Relaxed structures: P63/mmc MoS2(0001) on F-43m InAs(110)

12 cells of MoS2(0001) on 4 of InAs(110), with [11-20] along [001]; the film is strained by +4.4% and −4.1% in the plane and +0.5% along its normal. The learned potential PET-MAD placed the film on the substrate, for up to three pairs of terminations. DFT then relaxed up to 6 Å on each side of the interface, with the rest of the substrate held and the rest of the film rigid, and the same atoms of each slab alone.

The interface (44 As, 44 In, 48 Mo and 96 S atoms), relaxed in r2SCAN+rVV10:
232
Lattice="0 6.0877 0 -17.2187 0 0 0 0 60.48" pbc="T T F"
As -15.061 1.722 6.877
As -10.756 1.722 6.877
As -6.452 1.722 6.877
As -2.147 1.722 6.877
In -17.216 0.433 7.609
In -12.911 0.433 7.609
In -8.607 0.433 7.609
In -4.302 0.433 7.609
In -15.057 3.034 9.188
In -10.752 3.034 9.188
In -6.447 3.034 9.188
In -2.143 3.034 9.188
As -17.21 4.554 9.311
As -12.905 4.554 9.311
As -8.6 4.554 9.311
As -4.296 4.554 9.311
As -15.062 1.553 11.404
As -10.758 1.553 11.404
As -6.453 1.553 11.404
As -2.148 1.553 11.404
In -17.215 0.021 11.463
In -12.911 0.021 11.463
In -8.606 0.021 11.463
In -4.301 0.021 11.463
In -15.066 3.044 13.58
In -10.762 3.044 13.58
In -6.457 3.044 13.58
In -2.152 3.044 13.58
As -12.914 4.566 13.58
As -8.609 4.566 13.58
As -4.305 4.566 13.58
As 0 4.566 13.58
In -12.914 0 15.733
In -8.609 0 15.733
In -4.305 0 15.733
In 0 0 15.733
As -15.066 1.522 15.733
As -10.762 1.522 15.733
As -6.457 1.522 15.733
As -2.152 1.522 15.733
In -15.066 3.044 17.885
In -10.762 3.044 17.885
In -6.457 3.044 17.885
In -2.152 3.044 17.885
As -12.914 4.566 17.885
As -8.609 4.566 17.885
As -4.305 4.566 17.885
As 0 4.566 17.885
In -12.914 0 20.037
In -8.609 0 20.037
In -4.305 0 20.037
In 0 0 20.037
As -15.066 1.522 20.037
As -10.762 1.522 20.037
As -6.457 1.522 20.037
As -2.152 1.522 20.037
In -15.066 3.044 22.19
In -10.762 3.044 22.19
In -6.457 3.044 22.19
In -2.152 3.044 22.19
As -12.914 4.566 22.19
As -8.609 4.566 22.19
As -4.305 4.566 22.19
As 0 4.566 22.19
In -12.927 0.015 24.317
In -8.607 0.016 24.315
In -4.307 0.014 24.317
In -0.005 0.011 24.32
As -10.767 1.535 24.338
As -15.074 1.547 24.36
As -6.459 1.546 24.357
As -2.155 1.543 24.358
In -10.771 3.036 26.521
As -4.314 4.534 26.455
As -0.007 4.536 26.463
As -12.924 4.565 26.472
As -8.619 4.566 26.47
In -15.067 3.021 26.576
In -6.475 3.024 26.568
In -2.16 3.008 26.579
In -12.92 0.433 28.201
In -8.624 0.437 28.193
In -4.329 0.39 28.183
In -0.001 0.394 28.194
As -10.772 1.77 28.835
As -15.081 1.721 28.884
As -6.462 1.723 28.873
As -2.169 1.68 28.87
S -16.495 1.478 31.946
S -13.594 2.998 31.937
S -7.875 2.995 31.937
S -16.48 4.521 31.926
S -10.728 4.514 31.945
S -4.986 4.521 31.932
S -13.593 6.037 31.934
S -7.874 6.038 31.936
S -10.732 1.464 31.984
S -4.98 1.476 31.95
S -2.122 3.012 31.964
S -2.122 6.041 31.955
Mo -12.624 1.474 33.5
Mo -6.886 1.476 33.483
Mo -1.153 1.483 33.508
Mo -15.495 2.998 33.481
Mo -9.756 2.991 33.51
Mo -4.012 3.002 33.502
Mo -12.621 4.515 33.499
Mo -6.885 4.516 33.486
Mo -1.142 4.524 33.514
Mo -15.497 6.043 33.482
Mo -9.755 6.034 33.516
Mo -4.013 6.042 33.504
S -16.468 1.478 35.042
S -4.998 1.478 35.048
S -13.609 2.996 35.045
S -7.856 2.994 35.044
S -16.46 4.521 35.042
S -5 4.52 35.047
S -13.61 6.039 35.042
S -7.852 6.039 35.044
S -10.737 1.47 35.067
S -2.126 3.004 35.065
S -10.736 4.511 35.061
S -2.125 6.046 35.062
S -12.567 1.471 38.162
S -6.827 1.471 38.162
S -1.087 1.471 38.162
S -15.436 2.993 38.162
S -9.697 2.993 38.162
S -3.957 2.993 38.162
S -12.567 4.514 38.162
S -6.827 4.514 38.162
S -1.087 4.514 38.162
S -15.436 6.036 38.162
S -9.697 6.036 38.162
S -3.957 6.036 38.162
Mo -16.413 1.469 39.718
Mo -10.674 1.469 39.718
Mo -4.934 1.469 39.718
Mo -13.543 2.991 39.718
Mo -7.804 2.991 39.718
Mo -2.064 2.991 39.718
Mo -16.413 4.513 39.718
Mo -10.674 4.513 39.718
Mo -4.934 4.513 39.718
Mo -13.543 6.035 39.718
Mo -7.804 6.035 39.718
Mo -2.064 6.035 39.718
S -12.568 1.469 41.275
S -6.828 1.469 41.275
S -1.089 1.469 41.275
S -15.438 2.991 41.275
S -9.698 2.991 41.275
S -3.958 2.991 41.275
S -12.568 4.513 41.275
S -6.828 4.513 41.275
S -1.089 4.513 41.275
S -15.438 6.035 41.275
S -9.698 6.035 41.275
S -3.958 6.035 41.275
S -16.412 1.468 44.399
S -10.672 1.468 44.399
S -4.933 1.468 44.399
S -13.542 2.99 44.399
S -7.802 2.99 44.399
S -2.063 2.99 44.399
S -16.412 4.512 44.399
S -10.672 4.512 44.399
S -4.933 4.512 44.399
S -13.542 6.034 44.399
S -7.802 6.034 44.399
S -2.063 6.034 44.399
Mo -12.565 1.469 45.954
Mo -6.825 1.469 45.954
Mo -1.086 1.469 45.954
Mo -15.435 2.991 45.954
Mo -9.695 2.991 45.954
Mo -3.955 2.991 45.954
Mo -12.565 4.513 45.954
Mo -6.825 4.513 45.954
Mo -1.086 4.513 45.954
Mo -15.435 6.035 45.954
Mo -9.695 6.035 45.954
Mo -3.955 6.035 45.954
S -16.411 1.468 47.509
S -10.671 1.468 47.509
S -4.932 1.468 47.509
S -13.541 2.99 47.509
S -7.801 2.99 47.509
S -2.062 2.99 47.509
S -16.411 4.512 47.509
S -10.671 4.512 47.509
S -4.932 4.512 47.509
S -13.541 6.034 47.509
S -7.801 6.034 47.509
S -2.062 6.034 47.509
S -12.555 1.476 50.568
S -6.815 1.476 50.568
S -1.076 1.476 50.568
S -15.425 2.998 50.568
S -9.685 2.998 50.568
S -3.945 2.998 50.568
S -12.555 4.52 50.568
S -6.815 4.52 50.568
S -1.076 4.52 50.568
S -15.425 6.042 50.568
S -9.685 6.042 50.568
S -3.945 6.042 50.568
Mo -16.402 1.473 52.124
Mo -10.663 1.473 52.124
Mo -4.923 1.473 52.124
Mo -13.533 2.995 52.124
Mo -7.793 2.995 52.124
Mo -2.054 2.995 52.124
Mo -16.402 4.517 52.124
Mo -10.663 4.517 52.124
Mo -4.923 4.517 52.124
Mo -13.533 6.039 52.124
Mo -7.793 6.039 52.124
Mo -2.054 6.039 52.124
S -12.557 1.474 53.681
S -6.817 1.474 53.681
S -1.078 1.474 53.681
S -15.427 2.996 53.681
S -9.687 2.996 53.681
S -3.948 2.996 53.681
S -12.557 4.518 53.681
S -6.817 4.518 53.681
S -1.078 4.518 53.681
S -15.427 6.04 53.681
S -9.687 6.04 53.681
S -3.948 6.04 53.681

The strained slab of P63/mmc MoS2(0001) alone (48 Mo and 96 S atoms), relaxed in r2SCAN+rVV10:
144
Lattice="0 6.0877 0 -17.2187 0 0 0 0 35.84" pbc="T T F"
S -16.477 1.496 7.062
S -10.738 1.496 7.062
S -4.998 1.496 7.062
S -13.607 3.017 7.062
S -7.868 3.017 7.062
S -2.128 3.018 7.062
S -16.477 4.539 7.062
S -10.737 4.539 7.062
S -4.998 4.539 7.062
S -13.607 6.061 7.062
S -7.868 6.061 7.062
S -2.128 6.061 7.062
Mo -12.629 1.496 8.614
Mo -6.89 1.496 8.614
Mo -1.15 1.496 8.614
Mo -15.499 3.018 8.614
Mo -9.76 3.017 8.614
Mo -4.02 3.017 8.614
Mo -12.629 4.539 8.614
Mo -6.89 4.539 8.614
Mo -1.15 4.54 8.614
Mo -15.499 6.061 8.614
Mo -9.76 6.061 8.614
Mo -4.02 6.061 8.614
S -16.477 1.496 10.166
S -10.738 1.495 10.167
S -4.998 1.495 10.166
S -13.607 3.018 10.167
S -7.868 3.017 10.167
S -2.128 3.017 10.166
S -16.477 4.539 10.167
S -10.738 4.539 10.167
S -4.998 4.539 10.166
S -13.607 6.061 10.167
S -7.868 6.061 10.166
S -2.128 6.061 10.166
S -12.611 1.499 13.246
S -6.871 1.499 13.246
S -1.132 1.499 13.246
S -15.481 3.021 13.246
S -9.741 3.021 13.246
S -4.002 3.021 13.246
S -12.611 4.542 13.246
S -6.871 4.542 13.246
S -1.132 4.542 13.246
S -15.481 6.064 13.246
S -9.741 6.064 13.246
S -4.002 6.064 13.246
Mo -16.457 1.497 14.803
Mo -10.718 1.497 14.803
Mo -4.978 1.497 14.803
Mo -13.588 3.019 14.803
Mo -7.848 3.019 14.803
Mo -2.108 3.019 14.803
Mo -16.457 4.541 14.803
Mo -10.718 4.541 14.803
Mo -4.978 4.541 14.803
Mo -13.588 6.063 14.803
Mo -7.848 6.063 14.803
Mo -2.108 6.063 14.803
S -12.612 1.497 16.36
S -6.873 1.497 16.36
S -1.133 1.497 16.36
S -15.482 3.019 16.36
S -9.742 3.019 16.36
S -4.003 3.019 16.36
S -12.612 4.541 16.36
S -6.873 4.541 16.36
S -1.133 4.541 16.36
S -15.482 6.063 16.36
S -9.742 6.063 16.36
S -4.003 6.063 16.36
S -16.456 1.496 19.483
S -10.716 1.496 19.483
S -4.977 1.496 19.483
S -13.586 3.018 19.483
S -7.847 3.018 19.483
S -2.107 3.018 19.483
S -16.456 4.54 19.483
S -10.716 4.54 19.483
S -4.977 4.54 19.483
S -13.586 6.062 19.483
S -7.847 6.062 19.483
S -2.107 6.062 19.483
Mo -12.609 1.497 21.038
Mo -6.87 1.497 21.038
Mo -1.13 1.497 21.038
Mo -15.479 3.019 21.038
Mo -9.739 3.019 21.038
Mo -4 3.019 21.038
Mo -12.609 4.541 21.038
Mo -6.87 4.541 21.038
Mo -1.13 4.541 21.038
Mo -15.479 6.063 21.038
Mo -9.739 6.063 21.038
Mo -4 6.063 21.038
S -16.455 1.496 22.594
S -10.716 1.496 22.594
S -4.976 1.496 22.594
S -13.585 3.018 22.594
S -7.846 3.018 22.594
S -2.106 3.018 22.594
S -16.455 4.54 22.594
S -10.716 4.54 22.594
S -4.976 4.54 22.594
S -13.585 6.062 22.594
S -7.846 6.062 22.594
S -2.106 6.062 22.594
S -12.599 1.504 25.653
S -6.86 1.504 25.653
S -1.12 1.504 25.653
S -15.469 3.026 25.653
S -9.729 3.026 25.653
S -3.99 3.026 25.653
S -12.599 4.548 25.653
S -6.86 4.548 25.653
S -1.12 4.548 25.653
S -15.469 6.069 25.653
S -9.729 6.069 25.653
S -3.99 6.069 25.653
Mo -16.447 1.501 27.209
Mo -10.707 1.501 27.209
Mo -4.968 1.501 27.209
Mo -13.577 3.023 27.209
Mo -7.838 3.023 27.209
Mo -2.098 3.023 27.209
Mo -16.447 4.545 27.209
Mo -10.707 4.545 27.209
Mo -4.968 4.545 27.209
Mo -13.577 6.067 27.209
Mo -7.838 6.067 27.209
Mo -2.098 6.067 27.209
S -12.601 1.502 28.765
S -6.862 1.502 28.765
S -1.122 1.502 28.765
S -15.471 3.024 28.765
S -9.732 3.024 28.765
S -3.992 3.024 28.765
S -12.601 4.546 28.765
S -6.862 4.546 28.765
S -1.122 4.546 28.765
S -15.471 6.068 28.765
S -9.732 6.068 28.765
S -3.992 6.068 28.765
